Relaxed structures from a DFT study of CCHCHC(O)CHC adsorbed on Ru(10-15)

They can include metastable forms and reference structures, such as a clean host or a free molecule. Learned potentials proposed many of the starting structures, and made any amorphous part.

A slab (C6H3ORu80), relaxed in rev-vdW-DF2 with the first 40 atoms held:
90
Lattice="12.5651 0 0 -1.1695 10.7792 0 0 0 22.5" pbc="T T F"
Ru 6.883 0.747 6
Ru 6.591 3.442 6
Ru 6.299 6.136 6
Ru 6.006 8.831 6
Ru 0.308 0.034 6.134
Ru 0.016 2.728 6.134
Ru -0.276 5.423 6.134
Ru -0.569 8.118 6.134
Ru 4.544 1.856 6.804
Ru 4.252 4.551 6.804
Ru 3.96 7.246 6.804
Ru 3.667 9.941 6.804
Ru 10.535 1.143 6.937
Ru 10.242 3.838 6.937
Ru 9.95 6.533 6.937
Ru 9.657 9.227 6.937
Ru 2.498 0.271 7.607
Ru 2.205 2.966 7.607
Ru 1.913 5.661 7.607
Ru 1.621 8.355 7.607
Ru 8.196 2.252 7.741
Ru 7.903 4.947 7.741
Ru 7.611 7.642 7.741
Ru 7.318 10.337 7.741
Ru 0.159 1.381 8.411
Ru -0.134 4.075 8.411
Ru -0.426 6.77 8.411
Ru -0.718 9.465 8.411
Ru 6.149 0.667 8.544
Ru 5.857 3.362 8.544
Ru 5.564 6.057 8.544
Ru 5.272 8.752 8.544
Ru 10.385 2.49 9.214
Ru 10.092 5.185 9.214
Ru 9.8 7.88 9.214
Ru 9.508 10.574 9.214
Ru 3.81 1.777 9.348
Ru 3.518 4.471 9.348
Ru 3.225 7.166 9.348
Ru 2.933 9.861 9.348
Ru 8.337 0.906 10.016
Ru 8.047 3.593 10.025
Ru 7.764 6.288 10.014
Ru 7.438 8.994 9.989
Ru 1.768 0.185 10.119
Ru 1.479 2.887 10.118
Ru 1.182 5.577 10.121
Ru 0.889 8.277 10.118
Ru 5.983 2.023 10.805
Ru 5.691 4.691 10.8
Ru 5.413 7.419 10.801
Ru 5.137 10.098 10.798
Ru 11.969 1.285 10.944
Ru 11.689 3.985 10.941
Ru 11.12 9.387 10.937
Ru 11.391 6.703 10.954
Ru 3.632 3.12 11.636
Ru 3.334 5.802 11.647
Ru 3.923 0.42 11.655
Ru 9.627 2.381 11.734
Ru 9.346 5.085 11.732
Ru 9.071 7.761 11.68
Ru 3.042 8.52 11.654
Ru 8.77 10.527 11.768
Ru 1.573 1.534 12.332
Ru 1.288 4.219 12.335
Ru 0.99 6.916 12.344
Ru 0.723 9.616 12.336
Ru 7.519 0.879 12.489
Ru 7.001 6.271 12.485
Ru 7.331 3.481 12.554
Ru 6.652 8.909 12.584
Ru 11.909 2.62 13.091
Ru 11.663 5.357 13.101
Ru 11.067 10.759 13.115
Ru 5.269 1.899 13.241
Ru 4.672 7.374 13.231
Ru 11.24 8.006 13.184
C 8.595 9.074 13.187
Ru 4.44 10.033 13.232
Ru 5.018 4.646 13.272
C 6.9 4.85 13.998
O 9.784 5.126 14.031
C 9.421 8.775 14.343
C 9.052 6.163 14.373
C 7.635 5.956 14.577
C 9.799 7.417 14.697
H 9.601 9.566 15.089
H 7.135 6.655 15.258
H 10.366 7.309 15.635

A slab (C6H3ORu80), relaxed in rev-vdW-DF2 with the first 40 atoms held:
90
Lattice="12.5651 0 0 -1.1695 10.7792 0 0 0 22.5" pbc="T T F"
Ru 6.883 0.747 6
Ru 6.591 3.442 6
Ru 6.299 6.136 6
Ru 6.006 8.831 6
Ru 0.308 0.034 6.134
Ru 0.016 2.728 6.134
Ru -0.276 5.423 6.134
Ru -0.569 8.118 6.134
Ru 4.544 1.856 6.804
Ru 4.252 4.551 6.804
Ru 3.96 7.246 6.804
Ru 3.667 9.941 6.804
Ru 10.535 1.143 6.937
Ru 10.242 3.838 6.937
Ru 9.95 6.533 6.937
Ru 9.657 9.227 6.937
Ru 2.498 0.271 7.607
Ru 2.205 2.966 7.607
Ru 1.913 5.661 7.607
Ru 1.621 8.355 7.607
Ru 8.196 2.252 7.741
Ru 7.903 4.947 7.741
Ru 7.611 7.642 7.741
Ru 7.318 10.337 7.741
Ru 0.159 1.381 8.411
Ru -0.134 4.075 8.411
Ru -0.426 6.77 8.411
Ru -0.718 9.465 8.411
Ru 6.149 0.667 8.544
Ru 5.857 3.362 8.544
Ru 5.564 6.057 8.544
Ru 5.272 8.752 8.544
Ru 10.385 2.49 9.214
Ru 10.092 5.185 9.214
Ru 9.8 7.88 9.214
Ru 9.508 10.574 9.214
Ru 3.81 1.777 9.348
Ru 3.518 4.471 9.348
Ru 3.225 7.166 9.348
Ru 2.933 9.861 9.348
Ru 8.335 0.907 10.023
Ru 8.048 3.599 9.988
Ru 7.762 6.295 10.019
Ru 7.472 8.997 9.995
Ru 1.764 0.184 10.115
Ru 1.478 2.868 10.127
Ru 1.188 5.59 10.12
Ru 0.889 8.279 10.128
Ru 5.989 2.017 10.821
Ru 5.7 4.715 10.802
Ru 5.425 7.418 10.792
Ru 5.122 10.091 10.809
Ru 11.975 1.304 10.929
Ru 11.645 3.991 10.942
Ru 11.378 6.679 10.918
Ru 11.084 9.375 10.925
Ru 3.929 0.429 11.633
Ru 3.646 3.128 11.565
Ru 3.353 5.817 11.644
Ru 3.017 8.5 11.644
Ru 9.042 7.797 11.739
Ru 9.599 2.401 11.751
Ru 9.323 5.101 11.757
Ru 8.732 10.501 11.753
Ru 1.33 4.239 12.325
Ru 0.998 6.951 12.317
Ru 0.644 9.581 12.342
Ru 1.561 1.479 12.439
Ru 7.528 0.824 12.491
Ru 7.317 3.571 12.465
Ru 6.938 6.209 12.483
Ru 6.744 8.89 12.461
Ru 11.815 2.627 13.143
Ru 11.277 7.997 13.076
Ru 10.878 10.711 13.072
Ru 11.576 5.389 13.164
Ru 4.725 7.386 13.218
Ru 5.245 2.018 13.314
Ru 5.032 4.617 13.265
Ru 4.395 9.969 13.265
C 4.083 0.454 13.738
C 0.259 4.084 14.107
C 2.761 0.517 14.295
C 2.559 3.067 14.537
C 1.637 4.195 14.522
C 2.033 1.715 14.595
O 3.862 3.28 14.577
H 1.169 10.367 14.717
H 2.028 5.136 14.927
H 1.112 1.607 15.175

A slab (C6H3ORu80), relaxed in rev-vdW-DF2 with the first 40 atoms held:
90
Lattice="12.5651 0 0 -1.1695 10.7792 0 0 0 22.5" pbc="T T F"
Ru 6.883 0.747 6
Ru 6.591 3.442 6
Ru 6.299 6.136 6
Ru 6.006 8.831 6
Ru 0.308 0.034 6.134
Ru 0.016 2.728 6.134
Ru -0.276 5.423 6.134
Ru -0.569 8.118 6.134
Ru 4.544 1.856 6.804
Ru 4.252 4.551 6.804
Ru 3.96 7.246 6.804
Ru 3.667 9.941 6.804
Ru 10.535 1.143 6.937
Ru 10.242 3.838 6.937
Ru 9.95 6.533 6.937
Ru 9.657 9.227 6.937
Ru 2.498 0.271 7.607
Ru 2.205 2.966 7.607
Ru 1.913 5.661 7.607
Ru 1.621 8.355 7.607
Ru 8.196 2.252 7.741
Ru 7.903 4.947 7.741
Ru 7.611 7.642 7.741
Ru 7.318 10.337 7.741
Ru 0.159 1.381 8.411
Ru -0.134 4.075 8.411
Ru -0.426 6.77 8.411
Ru -0.718 9.465 8.411
Ru 6.149 0.667 8.544
Ru 5.857 3.362 8.544
Ru 5.564 6.057 8.544
Ru 5.272 8.752 8.544
Ru 10.385 2.49 9.214
Ru 10.092 5.185 9.214
Ru 9.8 7.88 9.214
Ru 9.508 10.574 9.214
Ru 3.81 1.777 9.348
Ru 3.518 4.471 9.348
Ru 3.225 7.166 9.348
Ru 2.933 9.861 9.348
Ru 8.329 0.913 10.004
Ru 8.063 3.602 10.02
Ru 7.775 6.3 10.01
Ru 7.451 8.983 10.012
Ru 1.769 0.189 10.114
Ru 1.473 2.889 10.113
Ru 1.185 5.578 10.118
Ru 0.887 8.277 10.124
Ru 5.996 2.018 10.8
Ru 5.682 4.681 10.782
Ru 5.391 7.427 10.788
Ru 5.11 10.095 10.796
Ru 11.979 1.294 10.941
Ru 11.69 3.993 10.942
Ru 11.403 6.7 10.943
Ru 11.112 9.396 10.941
Ru 3.932 0.431 11.649
Ru 3.635 3.116 11.648
Ru 3.342 5.826 11.648
Ru 3.041 8.52 11.631
Ru 9.63 2.385 11.736
Ru 8.771 10.556 11.722
Ru 9.317 5.077 11.795
Ru 9.073 7.744 11.876
Ru 1.589 1.538 12.33
Ru 1.29 4.224 12.339
Ru 1.013 6.907 12.342
Ru 0.732 9.642 12.344
Ru 6.952 6.151 12.435
Ru 7.519 0.836 12.483
Ru 7.235 3.485 12.467
Ru 6.743 8.961 12.655
Ru 11.917 2.631 13.083
Ru 11.623 5.364 13.092
Ru 11.412 8.059 13.127
Ru 11.036 10.76 13.123
Ru 5.304 1.936 13.236
Ru 4.978 4.583 13.23
C 8.681 9.269 13.238
Ru 4.405 10.057 13.236
Ru 4.739 7.329 13.276
O 9.693 5.526 13.89
C 9.116 6.795 13.992
C 6.618 7.498 14.035
C 7.672 6.629 14.428
C 9.586 9.171 14.366
C 9.985 7.811 14.667
H 9.63 9.949 15.145
H 7.517 5.859 15.196
H 10.417 7.559 15.648

A slab (C6H3ORu80), relaxed in rev-vdW-DF2 with the first 40 atoms held:
90
Lattice="12.5651 0 0 -1.1695 10.7792 0 0 0 22.5" pbc="T T F"
Ru 6.883 0.747 6
Ru 6.591 3.442 6
Ru 6.299 6.136 6
Ru 6.006 8.831 6
Ru 0.308 0.034 6.134
Ru 0.016 2.728 6.134
Ru -0.276 5.423 6.134
Ru -0.569 8.118 6.134
Ru 4.544 1.856 6.804
Ru 4.252 4.551 6.804
Ru 3.96 7.246 6.804
Ru 3.667 9.941 6.804
Ru 10.535 1.143 6.937
Ru 10.242 3.838 6.937
Ru 9.95 6.533 6.937
Ru 9.657 9.227 6.937
Ru 2.498 0.271 7.607
Ru 2.205 2.966 7.607
Ru 1.913 5.661 7.607
Ru 1.621 8.355 7.607
Ru 8.196 2.252 7.741
Ru 7.903 4.947 7.741
Ru 7.611 7.642 7.741
Ru 7.318 10.337 7.741
Ru 0.159 1.381 8.411
Ru -0.134 4.075 8.411
Ru -0.426 6.77 8.411
Ru -0.718 9.465 8.411
Ru 6.149 0.667 8.544
Ru 5.857 3.362 8.544
Ru 5.564 6.057 8.544
Ru 5.272 8.752 8.544
Ru 10.385 2.49 9.214
Ru 10.092 5.185 9.214
Ru 9.8 7.88 9.214
Ru 9.508 10.574 9.214
Ru 3.81 1.777 9.348
Ru 3.518 4.471 9.348
Ru 3.225 7.166 9.348
Ru 2.933 9.861 9.348
Ru 8.331 0.898 9.998
Ru 8.042 3.601 9.983
Ru 7.757 6.302 10
Ru 7.461 8.985 9.996
Ru 1.77 0.191 10.128
Ru 1.487 2.889 10.139
Ru 1.184 5.584 10.125
Ru 0.894 8.272 10.114
Ru 5.991 1.999 10.795
Ru 5.687 4.728 10.787
Ru 5.417 7.408 10.804
Ru 5.119 10.091 10.804
Ru 11.996 1.314 10.931
Ru 11.705 3.983 10.939
Ru 11.104 9.394 10.95
Ru 11.397 6.684 10.955
Ru 3.636 3.122 11.649
Ru 3.924 0.442 11.67
Ru 9.662 2.417 11.734
Ru 9.363 5.118 11.71
Ru 3.347 5.796 11.684
Ru 9.041 7.799 11.745
Ru 3.049 8.517 11.656
Ru 8.783 10.488 11.709
Ru 1.582 1.53 12.349
Ru 1.29 4.237 12.349
Ru 1.018 6.943 12.334
Ru 0.746 9.591 12.331
Ru 7.3 3.558 12.424
Ru 6.953 6.25 12.461
Ru 6.658 8.881 12.475
Ru 7.554 0.779 12.56
Ru 11.532 5.297 13.11
Ru 11.334 8.056 13.084
Ru 10.994 10.763 13.094
Ru 11.743 2.658 13.16
Ru 4.727 7.345 13.231
Ru 4.411 9.988 13.244
C 10.357 1.035 13.35
Ru 5.292 2.012 13.262
Ru 5.027 4.632 13.264
C 9.895 3.878 13.385
C 9.261 0.666 14.224
C 8.648 3.904 14.18
C 7.74 2.797 14.475
C 8.097 1.383 14.614
H 8.4 4.84 14.7
H 8.199 10.475 14.727
O 6.453 3.047 14.85
H 7.468 0.884 15.361

A slab (C6H3ORu80), relaxed in rev-vdW-DF2 with the first 40 atoms held:
90
Lattice="12.5651 0 0 -1.1695 10.7792 0 0 0 22.5" pbc="T T F"
Ru 6.883 0.747 6
Ru 6.591 3.442 6
Ru 6.299 6.136 6
Ru 6.006 8.831 6
Ru 0.308 0.034 6.134
Ru 0.016 2.728 6.134
Ru -0.276 5.423 6.134
Ru -0.569 8.118 6.134
Ru 4.544 1.856 6.804
Ru 4.252 4.551 6.804
Ru 3.96 7.246 6.804
Ru 3.667 9.941 6.804
Ru 10.535 1.143 6.937
Ru 10.242 3.838 6.937
Ru 9.95 6.533 6.937
Ru 9.657 9.227 6.937
Ru 2.498 0.271 7.607
Ru 2.205 2.966 7.607
Ru 1.913 5.661 7.607
Ru 1.621 8.355 7.607
Ru 8.196 2.252 7.741
Ru 7.903 4.947 7.741
Ru 7.611 7.642 7.741
Ru 7.318 10.337 7.741
Ru 0.159 1.381 8.411
Ru -0.134 4.075 8.411
Ru -0.426 6.77 8.411
Ru -0.718 9.465 8.411
Ru 6.149 0.667 8.544
Ru 5.857 3.362 8.544
Ru 5.564 6.057 8.544
Ru 5.272 8.752 8.544
Ru 10.385 2.49 9.214
Ru 10.092 5.185 9.214
Ru 9.8 7.88 9.214
Ru 9.508 10.574 9.214
Ru 3.81 1.777 9.348
Ru 3.518 4.471 9.348
Ru 3.225 7.166 9.348
Ru 2.933 9.861 9.348
Ru 8.329 0.91 10.006
Ru 8.042 3.593 9.993
Ru 7.758 6.301 9.997
Ru 7.439 8.994 10.003
Ru 1.774 0.187 10.113
Ru 1.474 2.896 10.122
Ru 1.19 5.576 10.129
Ru 0.89 8.274 10.131
Ru 5.999 2.016 10.799
Ru 5.693 4.689 10.799
Ru 5.402 7.415 10.807
Ru 5.117 10.087 10.797
Ru 11.983 1.292 10.938
Ru 11.12 9.401 10.937
Ru 11.688 4.007 10.956
Ru 11.396 6.689 10.959
Ru 3.042 8.502 11.644
Ru 3.933 0.427 11.664
Ru 9.629 2.408 11.73
Ru 3.632 3.123 11.657
Ru 9.352 5.096 11.668
Ru 3.352 5.828 11.661
Ru 9.096 7.768 11.707
Ru 8.777 10.57 11.722
Ru 1.6 1.531 12.326
Ru 0.982 6.906 12.348
Ru 0.716 9.631 12.345
Ru 1.259 4.237 12.353
Ru 7.525 0.821 12.482
Ru 7.263 3.482 12.461
Ru 7.047 6.127 12.476
Ru 6.765 8.912 12.676
Ru 12.216 0.005 13.124
Ru 11.905 2.622 13.089
Ru 11.342 8.044 13.144
Ru 5.317 1.933 13.235
Ru 5.003 4.58 13.235
Ru 11.472 5.36 13.17
C 8.686 9.204 13.179
Ru 4.427 10.038 13.235
Ru 4.807 7.304 13.299
C 6.725 7.425 14.061
C 9.588 9.159 14.303
O 9.906 5.526 14.646
C 7.738 6.524 14.553
C 9.228 6.628 14.593
C 10.002 7.861 14.785
H 9.669 10.03 14.985
H 7.411 5.665 15.159
H 10.652 7.808 15.672
